Relaxed point defects in NaCa14B5N15 (P4/m)

Each is one defect in a periodic cell, named by the atoms that it adds and removes. Nearby atoms may have rearranged, and its site needn't be the most stable one. Unless it was free, the lattice is the bulk crystal's, which may come from another functional.

One N vacancy (B10Ca28N29Na2, net moment 1 μB), relaxed in r2SCAN:
69
Lattice="-7.8971 -7.8971 0 0 7.8971 8.1677 -15.7942 15.7942 16.3354" pbc="T T T"
Ca -8.664 -5.563 2.241
N -4.754 -1.59 2.751
N -3.142 1.565 2.764
B -9.477 -3.157 4.077
B -7.884 0.01 4.1
B -3.164 1.567 4.109
N -7.843 0.009 5.444
N -1.579 4.738 5.424
N -6.305 3.116 5.455
Ca -10.249 -0.789 5.921
Ca -5.54 0.77 5.881
Ca -8.664 2.334 5.926
Ca -3.953 3.947 5.916
Na -15.776 0.018 8.168
N -13.332 0.831 8.168
Ca -11.04 1.55 8.168
N -8.644 2.417 8.168
Ca -6.392 3.317 8.168
N -11.811 3.921 8.168
Ca -9.472 4.74 8.168
N -7.119 5.484 8.168
Ca -4.771 6.354 8.168
N -2.482 7.026 8.168
Na -0.163 7.834 8.168
Ca -16.548 2.359 10.424
Ca -11.831 3.915 10.444
Ca -7.14 5.583 10.421
Ca -10.254 7.125 10.402
Ca -5.556 8.671 10.397
N -14.201 3.162 10.929
N -9.48 4.74 10.897
N -12.644 6.343 10.891
N -7.917 7.911 10.928
N -11.091 9.468 10.878
B -12.646 6.323 12.239
B -11.061 9.464 12.227
B -17.374 4.74 12.259
B -6.307 11.041 12.275
N -12.651 6.307 13.585
N -15.814 7.911 13.575
N -11.039 9.462 13.571
N -14.201 11.06 13.574
N -9.48 12.637 13.606
Ca -18.151 7.125 14.101
Ca -13.453 8.671 14.106
Ca -16.548 10.256 14.079
Ca -11.831 11.812 14.059
Ca -7.14 13.48 14.082
Ca -18.755 9.535 16.335
N -16.594 10.382 16.335
Ca -14.214 11.017 16.335
N -19.811 11.723 16.335
Ca -17.351 12.669 16.335
N -14.924 13.403 16.335
Ca -12.603 14.012 16.335
N -10.488 15.049 16.335
Ca -19.747 11.844 18.587
Ca -15.012 13.452 18.579
Ca -18.146 15.005 18.582
Ca -13.437 16.565 18.622
N -22.099 11.013 19.048
N -17.373 12.636 19.079
N -15.74 15.803 19.059
B -20.543 14.22 20.431
B -15.781 15.804 20.403
B -14.204 18.938 20.396
N -20.541 14.24 21.78
N -18.988 17.365 21.793
Ca -15.012 21.349 22.26
